Relaxed surfaces of YHf4N6 (Cmcm)

Miller indices refer to the conventional cell with roughly a = 3.2 Å, b = 10.6 Å, c = 16.3 Å. A slab's termination, or an adsorbate's site, needn't be the most stable one. Unless it was free, the lattice is the bulk crystal's, which may come from another functional.

A (130) slab with O added as an adsorbate (32 Hf, 48 N, 1 O and 8 Y atoms), relaxed in RPBE with the first 44 atoms held:
89
Lattice="7.1877 0 0 0 16.4694 0 0 0 25.1919" pbc="T T F"
N 6.381 4.117 6.418
Y 4.052 4.117 6.612
N 2.076 2.604 6.938
N 2.076 5.631 6.938
Hf 7.134 2.323 7.122
Hf 7.134 5.911 7.122
N 5.062 1.361 7.423
N 5.062 6.874 7.423
Hf 2.861 0.839 7.673
Hf 2.861 7.396 7.673
N 0.763 0.009 7.827
N 0.763 8.225 7.827
Hf 5.814 8.869 8.135
Hf 5.814 15.835 8.135
N 3.624 9.47 8.232
N 3.624 15.235 8.232
Hf 1.574 10.386 8.566
Hf 1.574 14.319 8.566
N 6.59 10.756 8.68
N 6.59 13.948 8.68
N 4.259 4.117 8.821
N 2.35 12.352 8.831
Y 1.928 4.117 8.912
Y 4.78 12.352 8.952
N 7.137 2.658 9.224
N 7.137 5.576 9.224
Hf 4.956 2.296 9.449
Hf 4.956 5.939 9.449
N 2.91 1.394 9.731
N 2.91 6.841 9.731
Hf 0.736 0.849 9.941
Hf 0.736 7.386 9.941
N 5.808 0.024 10.146
N 5.808 8.211 10.146
Hf 3.695 9.048 10.417
Hf 3.695 15.656 10.417
N 1.558 9.66 10.543
N 1.558 15.044 10.543
Hf 6.662 10.52 10.877
Hf 6.662 14.184 10.877
N 4.482 10.892 11.022
N 4.482 13.812 11.022
N 2.114 4.117 11.255
Y 6.967 4.117 11.401
Y 2.523 12.352 11.31
N 0.187 12.352 11.442
N 4.979 2.648 11.671
N 4.979 5.587 11.671
Hf 2.793 2.272 11.858
Hf 2.793 5.962 11.858
N 0.776 1.319 12.088
N 0.776 6.916 12.088
Hf 5.847 0.871 12.355
Hf 5.847 7.363 12.355
N 3.703 8.238 12.568
N 3.703 16.466 12.568
Hf 1.561 8.999 12.762
Hf 1.561 15.705 12.762
N 6.577 9.589 12.976
N 6.577 15.115 12.976
Hf 4.531 10.512 13.257
Hf 4.531 14.192 13.257
N 2.361 10.876 13.454
N 2.361 13.828 13.454
N 7.054 4.117 13.581
Y 4.672 4.117 13.728
Y 0.378 12.352 13.786
N 5.229 12.352 13.865
N 2.859 2.538 14.007
N 2.859 5.697 14.007
N 5.895 1.339 14.499
N 5.895 6.896 14.499
Hf 3.65 0.641 14.589
Hf 0.745 2.55 14.59
Hf 0.745 5.685 14.59
Hf 3.65 7.594 14.589
N 1.583 8.278 14.925
N 1.583 16.426 14.925
Hf 6.663 9.035 15.04
Hf 6.663 15.669 15.04
N 4.442 9.568 15.259
N 4.442 15.136 15.259
Hf 2.352 10.544 15.554
Hf 2.352 14.16 15.554
N 0.218 10.829 15.733
N 0.218 13.875 15.733
O 0.941 4.117 15.881
Y 5.43 12.352 16.073
N 3.108 12.352 16.255

A (130) slab with O added as an adsorbate (32 Hf, 48 N, 1 O and 8 Y atoms), relaxed in RPBE with the first 44 atoms held:
89
Lattice="7.1877 0 0 0 16.4694 0 0 0 25.1919" pbc="T T F"
N 6.381 4.117 6.418
Y 4.052 4.117 6.612
N 2.076 2.604 6.938
N 2.076 5.631 6.938
Hf 7.134 2.323 7.122
Hf 7.134 5.911 7.122
N 5.062 1.361 7.423
N 5.062 6.874 7.423
Hf 2.861 0.839 7.673
Hf 2.861 7.396 7.673
N 0.763 0.009 7.827
N 0.763 8.225 7.827
Hf 5.814 8.869 8.135
Hf 5.814 15.835 8.135
N 3.624 9.47 8.232
N 3.624 15.235 8.232
Hf 1.574 10.386 8.566
Hf 1.574 14.319 8.566
N 6.59 10.756 8.68
N 6.59 13.948 8.68
N 4.259 4.117 8.821
N 2.35 12.352 8.831
Y 1.928 4.117 8.912
Y 4.78 12.352 8.952
N 7.137 2.658 9.224
N 7.137 5.576 9.224
Hf 4.956 2.296 9.449
Hf 4.956 5.939 9.449
N 2.91 1.394 9.731
N 2.91 6.841 9.731
Hf 0.736 0.849 9.941
Hf 0.736 7.386 9.941
N 5.808 0.024 10.146
N 5.808 8.211 10.146
Hf 3.695 9.048 10.417
Hf 3.695 15.656 10.417
N 1.558 9.66 10.543
N 1.558 15.044 10.543
Hf 6.662 10.52 10.877
Hf 6.662 14.184 10.877
N 4.482 10.892 11.022
N 4.482 13.812 11.022
N 2.114 4.117 11.255
Y 6.967 4.117 11.401
Y 2.519 12.337 11.301
N 0.187 12.351 11.433
N 4.998 2.642 11.659
N 4.999 5.587 11.65
Hf 2.821 2.291 11.825
Hf 2.816 5.947 11.919
N 0.794 6.952 12.037
N 0.746 1.403 12.148
Hf 5.787 0.806 12.279
Hf 5.843 7.377 12.354
N 3.676 16.435 12.547
N 3.705 8.234 12.563
Hf 1.561 8.986 12.752
Hf 1.57 15.618 12.761
N 6.579 9.602 12.968
N 6.579 15.079 12.962
Hf 4.53 14.157 13.249
Hf 4.515 10.508 13.251
N 2.361 10.875 13.444
N 2.356 13.8 13.456
N 7.089 4.039 13.759
Y 4.729 4.053 13.802
Y 0.37 12.329 13.785
N 5.229 12.336 13.861
N 2.893 2.499 13.999
N 2.939 5.699 13.998
Hf 0.703 2.174 14.141
N 5.855 1.229 14.456
N 5.852 6.998 14.454
Hf 3.669 0.62 14.562
Hf 3.673 7.575 14.597
Hf 0.73 5.859 14.687
N 1.575 8.305 14.874
N 1.539 16.422 14.86
Hf 6.642 9.046 15.039
Hf 6.632 15.62 15.027
N 4.443 9.599 15.256
N 4.425 15.092 15.257
Hf 2.34 10.522 15.545
Hf 2.351 14.123 15.57
N 0.219 10.837 15.725
N 0.221 13.847 15.736
Y 5.419 12.316 16.077
N 3.099 12.332 16.257
O 0.795 5.355 16.429

A (130) slab (32 Hf, 48 N and 8 Y atoms), relaxed in RPBE with the first 44 atoms held:
88
Lattice="7.1877 0 0 0 16.4694 0 0 0 25.1919" pbc="T T F"
N 6.381 4.117 6.418
Y 4.052 4.117 6.612
N 2.076 2.604 6.938
N 2.076 5.631 6.938
Hf 7.134 2.323 7.122
Hf 7.134 5.911 7.122
N 5.062 1.361 7.423
N 5.062 6.874 7.423
Hf 2.861 0.839 7.673
Hf 2.861 7.396 7.673
N 0.763 0.009 7.827
N 0.763 8.225 7.827
Hf 5.814 8.869 8.135
Hf 5.814 15.835 8.135
N 3.624 9.47 8.232
N 3.624 15.235 8.232
Hf 1.574 10.386 8.566
Hf 1.574 14.319 8.566
N 6.59 10.756 8.68
N 6.59 13.948 8.68
N 4.259 4.117 8.821
N 2.35 12.352 8.831
Y 1.928 4.117 8.912
Y 4.78 12.352 8.952
N 7.137 2.658 9.224
N 7.137 5.576 9.224
Hf 4.956 2.296 9.449
Hf 4.956 5.939 9.449
N 2.91 1.394 9.731
N 2.91 6.841 9.731
Hf 0.736 0.849 9.941
Hf 0.736 7.386 9.941
N 5.808 0.024 10.146
N 5.808 8.211 10.146
Hf 3.695 9.048 10.417
Hf 3.695 15.656 10.417
N 1.558 9.66 10.543
N 1.558 15.044 10.543
Hf 6.662 10.52 10.877
Hf 6.662 14.184 10.877
N 4.482 10.892 11.022
N 4.482 13.812 11.022
N 2.114 4.117 11.255
Y 6.967 4.117 11.401
Y 2.527 12.352 11.291
N 0.191 12.352 11.437
N 5.012 2.657 11.67
N 5.012 5.578 11.67
Hf 2.83 2.286 11.816
Hf 2.83 5.949 11.816
N 0.748 1.424 12.15
N 0.748 6.811 12.15
Hf 5.796 0.813 12.274
Hf 5.796 7.422 12.274
N 3.683 8.258 12.546
N 3.683 16.446 12.546
Hf 1.57 9.084 12.752
Hf 1.57 15.62 12.752
N 6.582 9.626 12.961
N 6.582 15.078 12.961
Hf 4.537 10.531 13.244
Hf 4.537 14.173 13.244
N 2.356 10.892 13.468
N 2.356 13.812 13.468
Y 4.715 4.117 13.742
Y 0.378 12.352 13.779
N 7.144 4.117 13.859
N 5.235 12.352 13.872
N 2.905 2.522 14.011
N 2.905 5.713 14.011
Hf 0.73 2.149 14.126
Hf 0.73 6.086 14.126
N 5.869 1.236 14.462
N 5.869 6.999 14.462
Hf 3.681 0.636 14.557
Hf 3.681 7.599 14.557
N 1.539 8.242 14.864
N 1.539 16.463 14.864
Hf 6.631 9.072 15.019
Hf 6.631 15.632 15.019
N 4.428 9.595 15.269
N 4.428 15.109 15.269
Hf 2.36 10.559 15.57
Hf 2.36 14.145 15.57
N 0.228 10.838 15.755
N 0.228 13.866 15.755
Y 5.446 12.352 16.081
N 3.112 12.352 16.273

A (130) slab with H added as an adsorbate (1 H, 32 Hf, 48 N and 8 Y atoms), relaxed in RPBE with the first 44 atoms held:
89
Lattice="7.1877 0 0 0 16.4694 0 0 0 25.1919" pbc="T T F"
N 6.381 4.117 6.418
Y 4.052 4.117 6.612
N 2.076 2.604 6.938
N 2.076 5.631 6.938
Hf 7.134 2.323 7.122
Hf 7.134 5.911 7.122
N 5.062 1.361 7.423
N 5.062 6.874 7.423
Hf 2.861 0.839 7.673
Hf 2.861 7.396 7.673
N 0.763 0.009 7.827
N 0.763 8.225 7.827
Hf 5.814 8.869 8.135
Hf 5.814 15.835 8.135
N 3.624 9.47 8.232
N 3.624 15.235 8.232
Hf 1.574 10.386 8.566
Hf 1.574 14.319 8.566
N 6.59 10.756 8.68
N 6.59 13.948 8.68
N 4.259 4.117 8.821
N 2.35 12.352 8.831
Y 1.928 4.117 8.912
Y 4.78 12.352 8.952
N 7.137 2.658 9.224
N 7.137 5.576 9.224
Hf 4.956 2.296 9.449
Hf 4.956 5.939 9.449
N 2.91 1.394 9.731
N 2.91 6.841 9.731
Hf 0.736 0.849 9.941
Hf 0.736 7.386 9.941
N 5.808 0.024 10.146
N 5.808 8.211 10.146
Hf 3.695 9.048 10.417
Hf 3.695 15.656 10.417
N 1.558 9.66 10.543
N 1.558 15.044 10.543
Hf 6.662 10.52 10.877
Hf 6.662 14.184 10.877
N 4.482 10.892 11.022
N 4.482 13.812 11.022
N 2.114 4.117 11.255
Y 6.967 4.117 11.401
Y 2.523 12.339 11.297
N 0.188 12.352 11.435
N 5.006 2.65 11.667
N 5.005 5.578 11.667
Hf 2.826 2.289 11.816
Hf 2.808 5.959 11.856
N 0.747 1.412 12.148
N 0.772 6.884 12.118
Hf 5.791 0.809 12.275
Hf 5.826 7.397 12.3
N 3.68 16.441 12.545
N 3.691 8.245 12.554
Hf 1.563 9.021 12.755
Hf 1.571 15.612 12.757
N 6.582 9.612 12.966
N 6.581 15.075 12.962
Hf 4.527 10.52 13.246
Hf 4.534 14.162 13.246
N 2.36 10.887 13.444
N 2.358 13.807 13.466
Y 4.705 4.105 13.753
N 7.124 4.085 13.825
Y 0.376 12.34 13.781
N 5.233 12.343 13.869
N 2.9 2.514 14.003
N 2.899 5.711 13.995
Hf 0.728 2.136 14.132
Hf 0.707 5.945 14.399
N 5.877 6.979 14.443
N 5.863 1.227 14.457
Hf 3.679 0.629 14.556
Hf 3.671 7.592 14.571
N 1.577 8.319 14.859
N 1.53 16.465 14.853
Hf 6.643 9.057 15.03
Hf 6.629 15.623 15.023
N 4.441 9.587 15.255
N 4.423 15.104 15.264
Hf 2.346 10.529 15.542
Hf 2.363 14.122 15.577
N 0.218 10.839 15.736
N 0.229 13.86 15.75
Y 5.436 12.327 16.081
H 0.804 5.663 16.287
N 3.109 12.335 16.262

A (130) slab with H added as an adsorbate (1 H, 32 Hf, 48 N and 8 Y atoms), relaxed in RPBE with the first 44 atoms held:
89
Lattice="7.1877 0 0 0 16.4694 0 0 0 25.1919" pbc="T T F"
N 6.381 4.117 6.418
Y 4.052 4.117 6.612
N 2.076 2.604 6.938
N 2.076 5.631 6.938
Hf 7.134 2.323 7.122
Hf 7.134 5.911 7.122
N 5.062 1.361 7.423
N 5.062 6.874 7.423
Hf 2.861 0.839 7.673
Hf 2.861 7.396 7.673
N 0.763 0.009 7.827
N 0.763 8.225 7.827
Hf 5.814 8.869 8.135
Hf 5.814 15.835 8.135
N 3.624 9.47 8.232
N 3.624 15.235 8.232
Hf 1.574 10.386 8.566
Hf 1.574 14.319 8.566
N 6.59 10.756 8.68
N 6.59 13.948 8.68
N 4.259 4.117 8.821
N 2.35 12.352 8.831
Y 1.928 4.117 8.912
Y 4.78 12.352 8.952
N 7.137 2.658 9.224
N 7.137 5.576 9.224
Hf 4.956 2.296 9.449
Hf 4.956 5.939 9.449
N 2.91 1.394 9.731
N 2.91 6.841 9.731
Hf 0.736 0.849 9.941
Hf 0.736 7.386 9.941
N 5.808 0.024 10.146
N 5.808 8.211 10.146
Hf 3.695 9.048 10.417
Hf 3.695 15.656 10.417
N 1.558 9.66 10.543
N 1.558 15.044 10.543
Hf 6.662 10.52 10.877
Hf 6.662 14.184 10.877
N 4.482 10.892 11.022
N 4.482 13.812 11.022
N 2.114 4.117 11.255
Y 6.967 4.117 11.401
Y 2.516 12.345 11.286
N 0.183 12.352 11.442
N 5.01 2.658 11.664
N 5.004 5.58 11.659
Hf 2.833 2.292 11.82
Hf 2.832 5.947 11.826
N 0.747 1.428 12.144
N 0.733 6.781 12.12
Hf 5.795 0.813 12.275
Hf 5.783 7.435 12.276
N 3.672 8.249 12.543
N 3.679 16.453 12.543
Hf 1.592 9.111 12.78
Hf 1.576 15.616 12.758
N 6.582 9.614 12.962
N 6.582 15.096 12.959
Hf 4.471 10.561 13.281
Hf 4.547 14.164 13.252
N 2.367 10.895 13.395
N 2.365 13.82 13.477
Y 4.722 4.127 13.748
Y 0.416 12.307 13.807
N 7.139 4.114 13.853
N 5.253 12.361 13.891
N 2.905 2.527 14.006
N 2.906 5.712 13.997
Hf 0.727 2.158 14.124
Hf 0.722 6.107 14.119
N 5.871 1.241 14.457
N 5.857 6.992 14.452
Hf 3.683 0.642 14.554
Hf 3.671 7.604 14.564
N 1.502 8.192 14.788
N 1.541 0.001 14.856
Hf 6.613 9.073 15.021
Hf 6.635 15.637 15.022
N 4.461 9.601 15.215
N 4.436 15.121 15.264
Hf 2.369 14.153 15.582
N 0.227 10.846 15.733
N 0.24 13.875 15.756
Hf 2.343 10.537 15.855
Y 5.467 12.359 16.103
N 3.126 12.38 16.302
H 2.468 9.514 17.465

A (130) slab with H added as an adsorbate (1 H, 32 Hf, 48 N and 8 Y atoms), relaxed in RPBE with the first 44 atoms held:
89
Lattice="7.1877 0 0 0 16.4694 0 0 0 25.1919" pbc="T T F"
N 6.381 4.117 6.418
Y 4.052 4.117 6.612
N 2.076 2.604 6.938
N 2.076 5.631 6.938
Hf 7.134 2.323 7.122
Hf 7.134 5.911 7.122
N 5.062 1.361 7.423
N 5.062 6.874 7.423
Hf 2.861 0.839 7.673
Hf 2.861 7.396 7.673
N 0.763 0.009 7.827
N 0.763 8.225 7.827
Hf 5.814 8.869 8.135
Hf 5.814 15.835 8.135
N 3.624 9.47 8.232
N 3.624 15.235 8.232
Hf 1.574 10.386 8.566
Hf 1.574 14.319 8.566
N 6.59 10.756 8.68
N 6.59 13.948 8.68
N 4.259 4.117 8.821
N 2.35 12.352 8.831
Y 1.928 4.117 8.912
Y 4.78 12.352 8.952
N 7.137 2.658 9.224
N 7.137 5.576 9.224
Hf 4.956 2.296 9.449
Hf 4.956 5.939 9.449
N 2.91 1.394 9.731
N 2.91 6.841 9.731
Hf 0.736 0.849 9.941
Hf 0.736 7.386 9.941
N 5.808 0.024 10.146
N 5.808 8.211 10.146
Hf 3.695 9.048 10.417
Hf 3.695 15.656 10.417
N 1.558 9.66 10.543
N 1.558 15.044 10.543
Hf 6.662 10.52 10.877
Hf 6.662 14.184 10.877
N 4.482 10.892 11.022
N 4.482 13.812 11.022
N 2.114 4.117 11.255
Y 6.967 4.117 11.401
Y 2.521 12.351 11.276
N 0.186 12.352 11.445
N 5.011 2.659 11.681
N 5.012 5.575 11.681
Hf 2.828 2.279 11.817
Hf 2.828 5.956 11.817
N 0.747 1.433 12.173
N 0.746 6.801 12.174
Hf 5.802 0.809 12.269
Hf 5.803 7.426 12.268
N 3.689 8.254 12.547
N 3.689 16.45 12.547
Hf 1.555 9.039 12.729
Hf 1.555 15.663 12.73
N 6.58 9.637 12.964
N 6.58 15.068 12.964
Hf 4.529 10.528 13.236
Hf 4.53 14.175 13.236
N 2.344 10.881 13.483
N 2.344 13.822 13.483
Y 4.701 4.117 13.732
Y 0.376 12.351 13.764
N 7.138 4.117 13.882
N 5.21 12.352 13.916
N 2.896 2.518 14.026
N 2.896 5.716 14.026
Hf 0.725 2.165 14.143
Hf 0.724 6.069 14.144
N 5.876 1.226 14.479
N 5.876 7.007 14.479
Hf 3.703 0.647 14.556
Hf 3.703 7.586 14.556
N 1.58 8.311 14.92
N 1.579 16.394 14.919
Hf 6.603 9.076 15.017
Hf 6.604 15.627 15.017
N 4.436 9.601 15.269
N 4.435 15.103 15.268
Hf 2.309 10.413 15.504
Hf 2.31 14.288 15.506
N 0.22 10.844 15.776
N 0.221 13.86 15.777
Y 5.515 12.352 16.097
N 3.078 12.353 16.441
H 2.595 12.35 17.356

A (130) slab with N added as an adsorbate (32 Hf, 49 N and 8 Y atoms), relaxed in RPBE with the first 44 atoms held:
89
Lattice="7.1877 0 0 0 16.4694 0 0 0 25.1919" pbc="T T F"
N 6.381 4.117 6.418
Y 4.052 4.117 6.612
N 2.076 2.604 6.938
N 2.076 5.631 6.938
Hf 7.134 2.323 7.122
Hf 7.134 5.911 7.122
N 5.062 1.361 7.423
N 5.062 6.874 7.423
Hf 2.861 0.839 7.673
Hf 2.861 7.396 7.673
N 0.763 0.009 7.827
N 0.763 8.225 7.827
Hf 5.814 8.869 8.135
Hf 5.814 15.835 8.135
N 3.624 9.47 8.232
N 3.624 15.235 8.232
Hf 1.574 10.386 8.566
Hf 1.574 14.319 8.566
N 6.59 10.756 8.68
N 6.59 13.948 8.68
N 4.259 4.117 8.821
N 2.35 12.352 8.831
Y 1.928 4.117 8.912
Y 4.78 12.352 8.952
N 7.137 2.658 9.224
N 7.137 5.576 9.224
Hf 4.956 2.296 9.449
Hf 4.956 5.939 9.449
N 2.91 1.394 9.731
N 2.91 6.841 9.731
Hf 0.736 0.849 9.941
Hf 0.736 7.386 9.941
N 5.808 0.024 10.146
N 5.808 8.211 10.146
Hf 3.695 9.048 10.417
Hf 3.695 15.656 10.417
N 1.558 9.66 10.543
N 1.558 15.044 10.543
Hf 6.662 10.52 10.877
Hf 6.662 14.184 10.877
N 4.482 10.892 11.022
N 4.482 13.812 11.022
N 2.114 4.117 11.255
Y 6.967 4.117 11.401
Y 2.519 12.351 11.314
N 0.185 12.352 11.439
N 4.978 2.64 11.659
N 4.976 5.593 11.661
Hf 2.797 2.284 11.907
Hf 2.796 5.95 11.908
N 0.789 1.275 12.041
N 0.788 6.959 12.043
Hf 5.849 0.876 12.384
Hf 5.849 7.356 12.386
N 3.704 0.001 12.572
N 3.704 8.234 12.574
Hf 1.559 8.988 12.761
Hf 1.56 15.717 12.762
N 6.575 9.583 12.976
N 6.575 15.119 12.977
Hf 4.52 10.51 13.26
Hf 4.521 14.19 13.259
N 2.361 10.881 13.445
N 2.361 13.826 13.45
N 7.066 4.118 13.579
Y 4.706 4.119 13.809
Y 0.369 12.353 13.791
N 5.224 12.35 13.857
N 2.879 2.536 14.012
N 2.876 5.7 14.012
N 5.856 1.314 14.503
N 5.856 6.917 14.502
Hf 3.648 0.642 14.603
Hf 3.647 7.592 14.606
Hf 0.738 2.604 14.718
Hf 0.735 5.629 14.717
N 1.585 8.319 14.927
N 1.585 16.392 14.927
Hf 6.661 9.04 15.047
Hf 6.657 15.665 15.047
N 4.443 9.588 15.255
N 4.441 15.116 15.255
Hf 2.341 10.545 15.55
Hf 2.34 14.163 15.551
N 0.211 10.84 15.72
N 0.208 13.865 15.722
N 0.894 4.116 15.986
Y 5.407 12.355 16.07
N 3.096 12.353 16.257

A (130) slab with N added as an adsorbate (32 Hf, 49 N and 8 Y atoms), relaxed in RPBE with the first 44 atoms held:
89
Lattice="7.1877 0 0 0 16.4694 0 0 0 25.1919" pbc="T T F"
N 6.381 4.117 6.418
Y 4.052 4.117 6.612
N 2.076 2.604 6.938
N 2.076 5.631 6.938
Hf 7.134 2.323 7.122
Hf 7.134 5.911 7.122
N 5.062 1.361 7.423
N 5.062 6.874 7.423
Hf 2.861 0.839 7.673
Hf 2.861 7.396 7.673
N 0.763 0.009 7.827
N 0.763 8.225 7.827
Hf 5.814 8.869 8.135
Hf 5.814 15.835 8.135
N 3.624 9.47 8.232
N 3.624 15.235 8.232
Hf 1.574 10.386 8.566
Hf 1.574 14.319 8.566
N 6.59 10.756 8.68
N 6.59 13.948 8.68
N 4.259 4.117 8.821
N 2.35 12.352 8.831
Y 1.928 4.117 8.912
Y 4.78 12.352 8.952
N 7.137 2.658 9.224
N 7.137 5.576 9.224
Hf 4.956 2.296 9.449
Hf 4.956 5.939 9.449
N 2.91 1.394 9.731
N 2.91 6.841 9.731
Hf 0.736 0.849 9.941
Hf 0.736 7.386 9.941
N 5.808 0.024 10.146
N 5.808 8.211 10.146
Hf 3.695 9.048 10.417
Hf 3.695 15.656 10.417
N 1.558 9.66 10.543
N 1.558 15.044 10.543
Hf 6.662 10.52 10.877
Hf 6.662 14.184 10.877
N 4.482 10.892 11.022
N 4.482 13.812 11.022
N 2.114 4.117 11.255
Y 6.967 4.117 11.401
Y 2.525 12.352 11.296
N 0.19 12.352 11.434
N 5 2.631 11.642
N 5 5.604 11.642
Hf 2.833 2.303 11.855
Hf 2.833 5.931 11.855
N 0.772 1.387 12.16
N 0.772 6.848 12.16
Hf 5.814 0.826 12.273
Hf 5.814 7.408 12.273
N 3.687 8.261 12.554
N 3.687 16.444 12.554
Hf 1.562 9.051 12.755
Hf 1.562 15.653 12.755
N 6.583 9.633 12.965
N 6.583 15.071 12.965
Hf 4.53 10.532 13.244
Hf 4.53 14.173 13.244
N 2.354 10.885 13.468
N 2.354 13.819 13.468
N 7.109 4.117 13.562
Y 0.377 12.352 13.775
Y 4.786 4.117 13.933
N 5.233 12.352 13.875
N 2.917 2.525 14.031
N 2.917 5.709 14.031
Hf 0.734 2.165 14.266
Hf 0.734 6.07 14.266
N 5.867 1.227 14.459
N 5.867 7.007 14.459
Hf 3.696 0.636 14.558
Hf 3.696 7.598 14.558
N 1.524 0.021 14.867
N 1.524 8.214 14.867
N 7.125 4.117 15.024
Hf 6.623 9.075 15.023
Hf 6.623 15.629 15.023
N 4.426 9.594 15.271
N 4.426 15.11 15.271
Hf 2.36 10.563 15.568
Hf 2.36 14.141 15.568
N 0.23 10.836 15.756
N 0.23 13.868 15.756
Y 5.446 12.352 16.081
N 3.112 12.352 16.269
